Relaxed structures from a DFT study of an O vacancy near the interface of amorphous HfO2 on amorphous InGaZn4O7

They can include metastable forms and reference structures, such as a clean host or a free molecule. Learned potentials proposed many of the starting structures, and made any amorphous part.

A periodic cell (Ga11Hf40In11O156Zn44), relaxed in r2SCAN:
262
Lattice="11 0 0 0 11 0 0 0 26.5684" pbc="T T T"
O 4.498 0.643 0.396
O 2.99 6.736 0.612
O 10.847 7.076 0.588
In 1.326 2.695 0.864
O 9.62 9.501 0.928
O 6.257 9.136 1.006
O 1.837 9.99 1.039
Zn 10.951 10.915 0.961
Zn 7.205 7.284 1.173
Zn 5.814 2.015 1.315
O 1.437 4.68 1.381
O 6.116 5.687 1.406
In 7.886 10.475 1.64
Zn 2.655 8.407 1.679
Zn 3.239 0.208 1.871
O 10.695 1.677 1.937
Zn 4.312 6.008 1.977
O 7.584 1.468 2.247
Zn 10.074 7.944 2.214
O 2.481 1.904 2.435
O 8.777 4.181 2.647
Ga 9.108 2.4 2.742
O 5.338 3.218 2.712
Zn 6.799 4.438 2.747
O 8.291 7.391 2.801
O 4.08 7.8 2.845
Zn 5.438 9.056 2.927
Zn 1.353 5.259 3.184
O 3.361 5.438 3.609
O 0.017 6.602 3.615
O 6.971 10.023 3.594
O 4.03 10.581 3.642
Zn 0.826 1.906 3.678
In 3.597 3.242 3.765
O 10.23 9.246 3.902
In 8.931 5.785 4.119
O 1.546 3.61 4.341
Zn 5.763 0.443 4.35
O 9.832 1.909 4.455
O 2.148 8.432 4.482
Zn 8.209 8.837 4.606
Zn 10.125 0.001 4.717
O 7.015 4.92 4.653
Ga 3.488 6.996 4.71
Ga 0.362 8.028 4.765
O 1.308 0.39 5.011
Ga 2.789 10.126 4.99
O 4.869 2.089 5.083
Zn 6.254 3.394 5.491
O 5.04 7.466 5.583
O 8.219 7.245 5.688
O 9.989 5.01 5.826
Zn 0.971 4.727 5.879
Zn 9.502 3.115 6.075
Zn 6.465 6.192 6.122
O 8.867 10.373 6.073
O 2.372 6.124 6.228
O 6.016 10.89 6.301
Ga 1.175 1.391 6.61
O 0.071 7.932 6.566
O 7.725 2.442 6.707
Zn 5.36 9.028 6.707
O 3.39 9.715 6.718
Zn 4.641 1.264 6.818
Ga 7.678 0.528 6.913
O 0.416 3.032 6.881
O 5.327 4.558 6.904
In 9.432 6.584 7.329
O 2.807 1.224 7.445
Zn 10.203 9.584 7.364
Zn 3.659 5.263 7.516
Zn 1.859 7.555 7.636
O 0.074 0.334 7.66
O 7.642 5.51 7.976
O 6.34 8.331 8.294
In 6.6 3.633 8.407
Ga 2.688 10.482 8.4
O 5.228 2.015 8.524
O 7.703 0.263 8.726
Zn 0.627 3.881 8.69
O 10.746 5.617 8.707
O 9.421 8.403 8.745
O 3.438 6.886 8.843
O 1.472 9.115 8.761
O 2.591 4.147 8.9
Zn 3.304 2.354 9.228
Ga 0.254 0.923 9.415
Zn 4.638 8.335 9.38
O 4.208 10.236 9.549
Zn 5.769 0.525 9.613
In 6.749 6.43 9.609
O 2.045 0.739 9.842
O 10.696 2.594 9.816
In 7.719 9.331 9.777
O 5.348 4.88 10.059
In 10.982 8.947 10.294
Zn 8.299 1.334 10.424
O 7.388 3.097 10.42
O 10.124 10.879 10.378
In 3.298 5.492 10.468
Ga 10.326 5.907 10.457
O 6.057 7.993 10.816
O 8.469 6.102 10.874
O 0.59 7.111 11.048
O 4.073 2.075 11.059
O 6.929 10.969 11.094
Zn 5.588 3.324 11.356
O 8.967 8.861 11.499
In 3.363 10.956 11.507
Zn 8.461 4.236 11.616
O 10.459 4.535 11.715
Zn 10.811 2.598 11.775
O 1.618 9.769 11.933
O 2.313 4.564 12.115
O 3.745 6.854 12.135
Zn 2.095 7.925 12.167
O 9.125 1.566 12.309
Zn 9.456 10.6 12.258
Zn 2.761 2.632 12.423
Zn 8.349 7.362 12.519
Ga 5.21 7.926 12.528
O 4.746 9.712 12.596
Zn 6.431 10.743 12.947
O 1.038 1.791 13.016
Zn 0.623 5.394 13.066
O 5.178 3.963 13.192
O 6.588 7.022 13.4
O 3.755 0.908 13.484
O 8.225 4.065 13.559
Zn 3.526 5.082 13.633
Zn 1.09 10.833 13.69
O 6.587 1.57 13.819
O 1.425 7.081 13.778
Ga 8.315 2.228 13.875
Zn 6.521 5.075 13.92
O 9.584 6.629 13.857
O 10.251 9.942 13.913
Zn 10.778 8.079 14.319
O 7.2 9.574 14.33
O 2.987 3.172 14.429
O 10.985 4.225 14.645
Zn 4.123 10.23 14.597
Hf 4.846 2.196 14.688
O 4.567 8.188 14.766
O 2.224 9.704 14.894
Hf 1.177 2.647 15.027
O 9.36 1.491 15.21
Hf 9.298 5.198 15.276
Hf 2.632 7.678 15.394
Hf 8.804 10.269 15.417
O 3.147 5.719 15.473
Hf 6.564 7.815 15.521
O 7.279 5.845 15.582
O 1.007 0.817 15.669
O 4.825 0.653 16.052
O 5.142 3.721 16.081
O 0.689 7.923 16.149
O 8.532 8.281 16.109
O 8.229 3.709 16.238
O 7.609 0.411 16.609
O 10.277 9.946 16.731
O 1.913 3.233 16.863
Hf 1.346 10.194 16.869
O 5.438 6.522 17.031
Hf 3.437 4.587 17.145
O 9.811 5.938 17.062
O 5.951 9.055 17.054
Hf 8.81 2.033 17.238
O 2.95 8.7 17.181
Hf 6.643 4.671 17.35
Hf 10.172 7.911 17.483
Hf 5.896 0.024 17.684
O 2 0.571 18.149
O 10.341 3.428 18.059
Hf 4.521 7.889 18.178
O 10.209 0.978 18.373
O 7.331 2.836 18.365
O 3.019 6.173 18.375
O 4.954 4.247 18.53
Hf 0.994 2.192 18.567
O 0.475 9.205 18.685
O 7.741 5.799 18.753
O 8.81 8.585 18.911
O 4.737 9.853 18.992
O 7.522 0.237 19.081
Hf 9.66 5.026 19.144
O 5.148 1.469 19.249
O 0.225 6.559 19.17
O 2.383 3.73 19.266
Hf 9.382 10.534 19.593
O 5.608 7.306 19.844
Hf 4.262 3.205 20.112
Hf 1.85 5.611 20.073
Hf 7.689 7.496 20.177
Hf 7.286 1.977 20.352
O 8.739 3.559 20.426
Hf 1.181 8.867 20.468
O 0.773 1.875 20.595
Hf 4.456 10.961 20.605
O 0.011 4.546 20.736
O 2.718 7.492 20.717
O 2.5 10.337 20.817
O 9.036 1.068 20.91
O 9.019 6.285 20.923
O 5.974 3.442 21.137
O 10.897 10.314 21.079
O 3.483 1.67 21.311
O 3.585 4.907 21.286
O 8.422 9.432 21.262
O 6.239 0.511 21.5
Hf 10.144 2.657 21.553
Hf 4.722 7.309 21.703
O 4.899 9.354 21.808
O 0.008 7.876 21.992
Hf 1.776 0.774 22.117
O 6.815 7.787 22.083
O 1.405 5.757 22.357
Hf 10.203 5.791 22.468
Hf 6.841 9.879 22.503
O 7.836 2.505 22.744
O 5.647 5.872 22.877
Hf 10.038 9.875 22.926
O 1.759 2.906 22.977
Hf 6.542 4.051 23.027
O 10.922 1.066 23.068
O 10.318 3.852 23.225
Hf 2.898 4.465 23.161
O 1.426 9.666 23.16
O 3.545 7.549 23.37
Hf 1.509 7.566 23.401
O 8.271 5.478 23.473
O 8.345 10.891 23.52
O 4.625 3.436 23.712
O 8.921 8.266 23.766
O 2.726 0.657 24.126
Hf 7.151 7.118 24.113
O 10.863 6.59 24.427
O 6.275 9.019 24.358
O 5.687 0.821 24.484
Hf 7.79 1.49 24.612
Hf 0.461 2.435 24.603
O 2.565 5.691 24.771
O 10.701 9.797 24.935
O 7.194 3.633 25.029
Zn 9.144 4.163 24.955
Hf 4.125 2.048 25.146
O 9.526 2.114 25.23
Hf 1.826 10.203 25.254
O 5.596 6.478 25.411
Hf 3.821 7.351 25.4
O 1.692 8.074 25.354
O 2.327 2.974 25.555
Hf 9.874 8.104 25.658
O 3.816 9.36 25.679
O 10.99 4.158 25.787
Hf 5.678 10.262 25.882
O 8.106 7.226 25.994
O 0.876 0.914 26.084
O 7.425 0.293 26.291
Zn 6.013 4.728 26.255
Hf 1.113 5.804 26.303
O 5.014 3.148 26.507

A periodic cell (Ga11Hf40In11O156Zn44, charge +2), relaxed in r2SCAN:
262
Lattice="11 0 0 0 11 0 0 0 26.5684" pbc="T T T"
O 4.513 0.638 0.431
O 3.006 6.733 0.61
O 10.875 7.093 0.61
In 1.306 2.709 0.845
Zn 10.928 10.924 0.918
O 6.257 9.126 1.023
O 9.609 9.517 0.978
O 1.823 10.001 1.064
Zn 7.211 7.273 1.167
Zn 5.832 2.001 1.299
O 1.452 4.683 1.394
O 6.113 5.682 1.431
Zn 2.654 8.407 1.608
In 7.866 10.47 1.644
Zn 3.22 0.219 1.853
O 10.69 1.678 1.952
Zn 4.311 6.033 1.975
Zn 10.078 7.943 2.215
O 7.592 1.446 2.313
O 2.471 1.918 2.43
O 5.373 3.173 2.743
O 8.779 4.168 2.685
Ga 9.116 2.39 2.76
Zn 6.799 4.436 2.754
O 8.3 7.387 2.815
O 4.039 7.817 2.861
Zn 5.416 9.057 2.904
Zn 1.363 5.264 3.185
O 3.376 5.442 3.623
O 0.03 6.596 3.642
O 6.949 10.009 3.603
O 4.02 10.597 3.643
Zn 0.832 1.919 3.667
In 3.601 3.243 3.73
O 10.23 9.246 3.932
In 8.922 5.788 4.129
Zn 5.753 0.445 4.343
O 1.57 3.609 4.357
O 9.854 1.901 4.475
O 2.144 8.444 4.558
Zn 8.202 8.838 4.608
O 7.007 4.915 4.668
Ga 3.482 7.011 4.712
Zn 10.136 10.999 4.738
Ga 0.358 8.024 4.786
O 1.316 0.406 5.016
Ga 2.792 10.146 4.989
O 4.841 2.084 5.091
Zn 6.222 3.392 5.483
O 5.021 7.469 5.611
O 8.204 7.247 5.694
O 9.975 5.01 5.829
Zn 0.959 4.73 5.881
Zn 9.488 3.12 6.082
Zn 6.451 6.192 6.126
O 8.862 10.381 6.079
O 2.351 6.119 6.237
O 6.031 10.897 6.283
Ga 1.165 1.405 6.613
O 0.044 7.922 6.579
O 7.715 2.446 6.696
Zn 5.365 9.04 6.721
O 3.438 9.81 6.707
Zn 4.621 1.224 6.815
Ga 7.676 0.535 6.924
O 0.403 3.042 6.878
O 5.308 4.558 6.896
In 9.408 6.59 7.337
Zn 10.197 9.587 7.384
O 2.789 1.262 7.452
Zn 3.656 5.28 7.524
O 0.054 0.349 7.647
Zn 1.812 7.521 7.668
O 7.613 5.518 7.977
O 6.328 8.34 8.298
In 6.564 3.647 8.413
Ga 2.68 10.497 8.4
O 5.229 2.01 8.498
O 7.695 0.269 8.727
Zn 0.623 3.886 8.698
O 10.743 5.624 8.687
O 9.4 8.4 8.743
O 1.45 9.131 8.719
O 3.428 6.896 8.838
O 2.584 4.161 8.895
Zn 3.297 2.365 9.221
Ga 0.242 0.926 9.411
Zn 4.632 8.338 9.41
O 4.197 10.24 9.538
Zn 5.747 0.553 9.642
In 6.751 6.44 9.628
O 2.033 0.737 9.831
O 10.693 2.597 9.806
In 7.711 9.342 9.791
O 5.344 4.882 10.027
In 10.987 8.96 10.305
Zn 8.287 1.338 10.432
O 7.381 3.107 10.397
Ga 10.331 5.916 10.447
O 10.109 10.877 10.357
In 3.294 5.5 10.472
O 6.067 8.001 10.821
O 8.476 6.102 10.857
O 4.087 2.068 11.026
O 0.612 7.113 10.996
O 6.918 10.974 11.089
Zn 5.589 3.331 11.359
O 8.973 8.862 11.489
In 3.346 10.952 11.509
Zn 8.467 4.239 11.612
O 10.47 4.538 11.691
Zn 10.815 2.601 11.775
O 1.597 9.764 11.897
O 2.331 4.554 12.104
O 3.744 6.888 12.068
Zn 2.09 7.93 12.165
O 9.123 1.569 12.292
Zn 9.46 10.604 12.259
Zn 2.777 2.618 12.423
Zn 8.356 7.37 12.527
Ga 5.202 7.929 12.564
O 4.745 9.72 12.57
O 1.045 1.784 12.994
Zn 6.424 10.747 12.953
Zn 0.612 5.385 13.071
O 5.174 3.968 13.172
O 6.6 7.007 13.382
O 3.759 0.914 13.452
O 8.222 4.059 13.537
Zn 3.512 5.049 13.653
Zn 1.079 10.834 13.699
O 6.588 1.575 13.803
O 9.601 6.615 13.837
O 1.431 7.064 13.758
Ga 8.319 2.227 13.876
Zn 6.522 5.066 13.922
O 10.253 9.93 13.898
Zn 10.784 8.068 14.325
O 7.214 9.566 14.308
O 2.988 3.158 14.424
O 10.979 4.21 14.624
Zn 4.121 10.23 14.586
Hf 4.851 2.19 14.691
O 4.579 8.167 14.702
O 2.231 9.685 14.86
Hf 1.176 2.639 15.027
O 9.372 1.48 15.195
Hf 9.303 5.195 15.277
Hf 2.638 7.668 15.38
Hf 8.812 10.259 15.415
O 3.148 5.708 15.469
Hf 6.574 7.807 15.515
O 1.024 0.798 15.642
O 7.287 5.839 15.573
O 4.823 0.636 16.029
O 5.145 3.717 16.067
O 0.7 7.903 16.137
O 8.538 8.273 16.101
O 8.233 3.698 16.218
O 7.613 0.405 16.598
O 10.297 9.932 16.715
O 1.907 3.226 16.855
Hf 1.363 10.186 16.863
O 5.443 6.523 17.017
O 5.947 9.053 17.033
O 9.819 5.932 17.057
Hf 8.814 2.027 17.231
Hf 3.434 4.58 17.151
O 2.971 8.698 17.15
Hf 6.648 4.666 17.345
Hf 10.187 7.904 17.483
Hf 5.898 0.018 17.675
O 2 0.571 18.138
O 10.339 3.421 18.058
Hf 4.527 7.883 18.173
O 10.21 0.968 18.366
O 7.337 2.834 18.355
O 3.024 6.176 18.371
O 4.958 4.241 18.521
Hf 0.992 2.189 18.569
O 7.746 5.797 18.747
O 0.504 9.192 18.671
O 8.826 8.583 18.914
O 4.742 9.848 18.983
O 7.522 0.231 19.074
Hf 9.661 5.021 19.144
O 5.155 1.467 19.244
O 0.227 6.553 19.17
O 2.388 3.731 19.256
Hf 9.38 10.536 19.597
O 5.615 7.302 19.843
Hf 4.266 3.202 20.109
Hf 1.854 5.611 20.069
Hf 7.696 7.493 20.173
Hf 7.283 1.974 20.339
O 8.735 3.556 20.427
Hf 1.184 8.862 20.463
O 0.767 1.873 20.597
Hf 4.46 10.957 20.599
O 0.008 4.545 20.746
O 2.72 7.486 20.722
O 2.504 10.328 20.825
O 9.03 1.066 20.913
O 9.02 6.28 20.923
O 5.978 3.436 21.141
O 10.902 10.31 21.08
O 3.482 1.667 21.302
O 3.59 4.902 21.286
O 8.431 9.435 21.273
O 6.241 0.511 21.5
Hf 10.135 2.656 21.557
Hf 4.731 7.309 21.7
O 4.908 9.35 21.803
O 0.014 7.87 22
Hf 1.775 0.777 22.106
O 6.824 7.784 22.087
O 1.41 5.754 22.364
Hf 10.21 5.79 22.461
Hf 6.843 9.88 22.501
O 7.851 2.509 22.762
O 5.647 5.875 22.896
Hf 10.04 9.88 22.928
O 1.765 2.901 22.973
Hf 6.547 4.052 23.024
O 10.923 1.062 23.075
O 10.329 3.849 23.239
Hf 2.902 4.462 23.156
O 1.412 9.669 23.181
Hf 1.517 7.562 23.402
O 3.552 7.569 23.371
O 8.279 5.476 23.479
O 8.341 10.883 23.541
O 4.631 3.435 23.719
O 8.936 8.257 23.774
O 2.733 0.658 24.137
Hf 7.161 7.115 24.113
O 10.874 6.581 24.449
O 6.273 9.014 24.367
O 5.685 0.819 24.5
Hf 7.796 1.497 24.615
Hf 0.461 2.444 24.591
O 2.577 5.698 24.771
O 7.191 3.635 25.039
Zn 9.144 4.164 24.956
O 10.693 9.81 24.969
Hf 4.124 2.057 25.143
O 9.53 2.112 25.243
Hf 1.823 10.207 25.247
O 5.612 6.484 25.436
Hf 3.838 7.355 25.385
O 1.698 8.076 25.361
O 2.327 2.986 25.549
Hf 9.892 8.092 25.651
O 3.814 9.362 25.718
O 10.993 4.155 25.815
Hf 5.677 10.263 25.877
O 8.121 7.232 26.009
O 0.886 0.929 26.099
O 7.399 0.329 26.334
Zn 6.002 4.727 26.251
Hf 1.123 5.809 26.297
O 5.005 3.15 26.53

A periodic cell (Ga11Hf40In11O156Zn44, charge +1, net moment 1 μB), relaxed in r2SCAN:
262
Lattice="11 0 0 0 11 0 0 0 26.5684" pbc="T T T"
O 4.508 0.641 0.414
O 2.999 6.735 0.611
O 10.861 7.085 0.599
In 1.317 2.703 0.854
Zn 10.941 10.92 0.94
O 6.257 9.131 1.015
O 9.616 9.508 0.952
O 1.831 9.996 1.051
Zn 7.208 7.279 1.17
Zn 5.824 2.009 1.309
O 1.444 4.683 1.387
O 6.114 5.684 1.418
Zn 2.657 8.408 1.641
In 7.877 10.472 1.641
Zn 3.231 0.214 1.862
O 10.694 1.678 1.944
Zn 4.312 6.021 1.976
Zn 10.076 7.944 2.215
O 7.591 1.458 2.273
O 2.477 1.912 2.432
Ga 9.113 2.396 2.75
O 5.357 3.195 2.729
O 8.779 4.175 2.666
Zn 6.8 4.439 2.75
O 8.295 7.39 2.807
O 4.06 7.809 2.853
Zn 5.428 9.057 2.916
Zn 1.358 5.262 3.184
O 3.368 5.441 3.616
O 0.023 6.6 3.628
O 6.961 10.018 3.598
O 4.024 10.589 3.642
Zn 0.829 1.913 3.672
In 3.599 3.243 3.747
O 10.23 9.246 3.917
In 8.927 5.787 4.124
Zn 5.756 0.443 4.348
O 1.558 3.61 4.349
O 9.842 1.905 4.464
O 2.145 8.438 4.521
Zn 8.205 8.838 4.607
Zn 10.13 0.001 4.727
O 7.011 4.918 4.66
Ga 3.484 7.004 4.712
Ga 0.36 8.026 4.776
O 1.312 0.399 5.014
Ga 2.79 10.136 4.99
O 4.855 2.087 5.087
Zn 6.238 3.393 5.486
O 5.03 7.468 5.597
O 8.211 7.247 5.691
O 9.982 5.01 5.828
Zn 0.965 4.729 5.88
Zn 9.495 3.118 6.078
Zn 6.457 6.192 6.123
O 8.865 10.378 6.076
O 2.361 6.122 6.234
O 6.023 10.894 6.293
Ga 1.17 1.398 6.612
O 0.057 7.926 6.572
O 7.72 2.444 6.702
Zn 5.363 9.034 6.714
O 3.414 9.763 6.713
Zn 4.631 1.245 6.817
Ga 7.678 0.532 6.919
O 0.41 3.037 6.879
O 5.317 4.557 6.899
In 9.419 6.587 7.333
O 2.798 1.244 7.45
Zn 10.2 9.585 7.374
Zn 3.658 5.271 7.52
O 0.064 0.342 7.654
Zn 1.833 7.535 7.653
O 7.627 5.515 7.977
O 6.335 8.336 8.297
In 6.582 3.64 8.409
Ga 2.684 10.489 8.4
O 5.229 2.012 8.512
O 7.699 0.266 8.727
Zn 0.625 3.884 8.694
O 10.744 5.62 8.697
O 9.411 8.402 8.745
O 1.461 9.122 8.739
O 3.433 6.891 8.842
O 2.587 4.154 8.897
Zn 3.3 2.359 9.225
Ga 0.248 0.924 9.413
Zn 4.635 8.337 9.395
O 4.202 10.238 9.544
Zn 5.758 0.537 9.626
In 6.749 6.435 9.619
O 2.039 0.737 9.837
O 10.695 2.596 9.811
In 7.715 9.336 9.784
O 5.346 4.88 10.042
In 10.985 8.954 10.299
Zn 8.292 1.336 10.428
O 7.385 3.102 10.408
O 10.117 10.877 10.368
In 3.296 5.495 10.47
Ga 10.328 5.911 10.452
O 6.059 7.995 10.82
O 8.472 6.102 10.866
O 4.079 2.072 11.042
O 0.601 7.112 11.022
O 6.923 10.971 11.092
Zn 5.589 3.327 11.357
O 8.97 8.861 11.494
In 3.354 10.954 11.508
Zn 8.463 4.237 11.614
O 10.463 4.537 11.703
Zn 10.813 2.599 11.775
O 1.608 9.765 11.915
O 2.32 4.558 12.108
O 3.744 6.866 12.107
Zn 2.093 7.926 12.166
O 9.124 1.568 12.3
Zn 9.458 10.602 12.258
Zn 2.769 2.625 12.422
Zn 8.352 7.366 12.524
Ga 5.205 7.926 12.547
O 4.745 9.715 12.582
Zn 6.426 10.745 12.949
O 1.042 1.787 13.004
Zn 0.617 5.389 13.069
O 5.176 3.965 13.181
O 6.595 7.014 13.392
O 3.757 0.911 13.467
O 8.223 4.061 13.548
Zn 3.519 5.068 13.64
Zn 1.084 10.833 13.694
O 6.587 1.572 13.81
O 9.592 6.622 13.847
O 1.427 7.072 13.768
Ga 8.317 2.228 13.875
Zn 6.521 5.069 13.922
O 10.252 9.935 13.905
Zn 10.78 8.073 14.322
O 7.207 9.57 14.318
O 2.987 3.166 14.425
O 10.982 4.217 14.634
Zn 4.122 10.23 14.591
Hf 4.848 2.193 14.689
O 4.573 8.177 14.732
O 2.227 9.694 14.876
Hf 1.177 2.643 15.026
O 9.366 1.485 15.202
Hf 9.3 5.196 15.276
Hf 2.635 7.673 15.386
Hf 8.808 10.264 15.416
O 3.148 5.713 15.469
Hf 6.569 7.81 15.518
O 7.283 5.842 15.577
O 1.016 0.807 15.654
O 4.824 0.645 16.04
O 5.144 3.719 16.074
O 0.695 7.913 16.143
O 8.534 8.277 16.105
O 8.231 3.703 16.228
O 7.611 0.408 16.602
O 10.287 9.939 16.722
O 1.911 3.23 16.858
Hf 1.354 10.19 16.865
O 5.44 6.523 17.024
O 5.948 9.054 17.043
Hf 3.436 4.584 17.146
O 9.815 5.935 17.059
Hf 8.812 2.029 17.234
O 2.961 8.7 17.165
Hf 6.645 4.669 17.348
Hf 10.179 7.907 17.483
Hf 5.896 0.021 17.678
O 2 0.571 18.142
O 10.34 3.425 18.058
Hf 4.524 7.886 18.175
O 10.209 0.973 18.369
O 7.334 2.835 18.36
O 3.021 6.174 18.372
O 4.956 4.244 18.525
Hf 0.993 2.191 18.568
O 7.744 5.798 18.75
O 0.489 9.199 18.678
O 8.818 8.585 18.912
O 4.739 9.85 18.987
O 7.522 0.235 19.077
Hf 9.66 5.023 19.143
O 5.151 1.468 19.246
O 0.226 6.556 19.17
O 2.385 3.73 19.261
Hf 9.381 10.535 19.595
O 5.611 7.304 19.843
Hf 4.264 3.204 20.11
Hf 1.852 5.611 20.07
Hf 7.693 7.495 20.175
Hf 7.285 1.976 20.345
O 8.737 3.558 20.427
Hf 1.182 8.865 20.465
O 0.77 1.874 20.596
Hf 4.458 10.96 20.602
O 0.01 4.546 20.741
O 2.719 7.489 20.718
O 2.502 10.333 20.821
O 9.034 1.067 20.911
O 9.02 6.282 20.923
O 5.976 3.439 21.139
O 10.899 10.312 21.079
O 3.483 1.669 21.306
O 3.587 4.905 21.285
O 8.426 9.433 21.266
O 6.24 0.511 21.499
Hf 10.139 2.657 21.555
Hf 4.726 7.309 21.701
O 4.904 9.352 21.805
O 0.01 7.874 21.996
Hf 1.776 0.776 22.112
O 6.819 7.785 22.084
O 1.408 5.756 22.36
Hf 10.206 5.791 22.465
Hf 6.842 9.879 22.501
O 7.843 2.507 22.752
O 5.647 5.873 22.886
Hf 10.04 9.878 22.927
O 1.762 2.905 22.975
Hf 6.545 4.052 23.025
O 10.923 1.065 23.071
O 10.323 3.851 23.231
Hf 2.9 4.464 23.158
O 1.419 9.668 23.171
Hf 1.513 7.564 23.402
O 3.548 7.56 23.37
O 8.275 5.477 23.476
O 8.343 10.887 23.528
O 4.628 3.436 23.716
O 8.928 8.262 23.77
O 2.73 0.658 24.132
Hf 7.156 7.117 24.112
O 10.868 6.586 24.438
O 6.273 9.016 24.361
O 5.687 0.821 24.492
Hf 7.793 1.493 24.613
Hf 0.461 2.44 24.597
O 2.571 5.695 24.771
O 7.192 3.634 25.034
Zn 9.144 4.164 24.955
O 10.697 9.804 24.951
Hf 4.125 2.053 25.145
O 9.528 2.115 25.236
Hf 1.825 10.206 25.25
O 5.604 6.481 25.423
Hf 3.829 7.354 25.392
O 1.695 8.075 25.358
O 2.327 2.98 25.552
Hf 9.883 8.099 25.654
O 3.815 9.362 25.698
O 10.992 4.157 25.801
Hf 5.678 10.263 25.879
O 8.113 7.23 26.001
O 0.881 0.922 26.091
O 7.415 0.306 26.309
Zn 6.007 4.728 26.252
Hf 1.117 5.807 26.3
O 5.009 3.149 26.519
